Relaxed structures from a DFT study of HfCl4 adsorbed on bare tetragonal SrTiO3(001), TiO2-ended

They can include metastable forms and reference structures, such as a clean host or a free molecule. Learned potentials proposed many of the starting structures, and made any amorphous part.

A slab (Cl4HfO64Sr16Ti24), relaxed in r2SCAN+rVV10 with the first 40 atoms held:
109
Lattice="11.0046 0 0 0 11.0046 0 0 0 29" pbc="T T F"
O 1.368 1.44 5.019
O 4.113 1.425 5.011
O 6.871 1.44 5.019
O 9.615 1.425 5.011
O 1.376 4.192 5.007
O 4.133 4.176 5
O 6.878 4.192 5.007
O 9.636 4.176 5
O 1.368 6.943 5.019
O 4.113 6.928 5.011
O 6.871 6.943 5.019
O 9.615 6.928 5.011
O 1.376 9.694 5.007
O 4.133 9.679 5
O 6.878 9.694 5.007
O 9.636 9.679 5
Ti 2.747 2.672 5.094
Ti 8.249 2.672 5.094
Ti 5.495 5.42 5.092
Ti 10.997 5.42 5.092
Ti 2.747 8.175 5.094
Ti 8.249 8.175 5.094
Ti 5.495 10.922 5.092
Ti 10.997 10.922 5.092
Sr -0.001 2.709 6.84
Sr 5.502 2.709 6.84
Sr 2.739 5.46 6.839
Sr 8.241 5.46 6.839
Sr -0.001 8.211 6.84
Sr 5.502 8.211 6.84
Sr 2.739 10.963 6.839
Sr 8.241 10.963 6.839
O 5.492 0.015 6.94
O 10.994 0.015 6.94
O 2.755 2.787 6.94
O 8.258 2.787 6.94
O 5.492 5.518 6.94
O 10.994 5.518 6.94
O 2.755 8.29 6.94
O 8.258 8.29 6.94
O 1.447 1.302 8.896
O 6.96 1.311 8.892
O 4.2 1.475 8.885
O 9.731 1.488 8.893
Ti 2.744 2.69 8.944
Ti 8.258 2.69 8.945
O 1.271 4.069 8.899
O 6.797 4.07 8.895
O 4.037 4.236 8.913
O 9.542 4.256 8.918
Ti 5.492 5.447 8.944
Ti 10.991 5.441 8.869
O 1.466 6.814 8.89
O 6.978 6.821 8.886
O 4.211 7.006 8.897
O 9.73 7.009 8.876
Ti 2.755 8.196 8.868
Ti 8.249 8.193 8.869
O 6.788 9.548 8.905
O 1.269 9.557 8.884
O 4.017 9.733 8.916
O 9.527 9.754 8.919
Ti 5.487 10.939 8.945
Ti 10.991 10.95 8.868
Sr 5.502 2.725 10.744
O 8.269 2.744 10.847
O 2.724 2.754 10.847
O 5.507 5.543 10.844
Sr 11.001 8.236 10.822
O 5.494 11.002 10.848
Sr 2.797 0.037 10.932
Sr 8.193 0.027 10.927
Sr 11.003 2.728 10.878
Sr 2.799 5.431 10.927
Sr 8.184 5.419 10.935
O 11.003 5.557 10.854
Sr 5.5 8.238 10.882
O 8.282 8.242 10.856
O 2.706 8.264 10.857
O 0.006 10.986 10.86
O 9.619 1.349 12.743
O 9.63 4.133 12.732
O 1.375 4.157 12.73
Ti 0.025 5.542 12.664
O 4.098 6.869 12.741
O 6.883 6.889 12.745
Ti 8.308 8.204 12.668
Ti 2.683 8.268 12.668
O 4.115 9.621 12.736
O 6.895 9.642 12.739
Ti 10.973 10.93 12.67
O 1.37 1.372 12.753
O 4.221 1.511 12.767
O 6.74 1.496 12.762
O 4.262 4.024 12.756
O 6.771 4.008 12.763
O 1.357 6.893 12.786
O 9.617 6.873 12.79
O 1.38 9.637 12.789
O 9.638 9.618 12.771
Ti 2.59 2.72 12.861
Ti 8.41 2.754 12.86
Ti 5.475 5.657 12.862
Ti 5.517 10.835 12.861
Hf 5.501 2.758 13.911
Cl 5.481 0.374 15.194
Cl 7.886 2.742 15.196
Cl 3.114 2.784 15.196
Cl 5.516 5.141 15.198
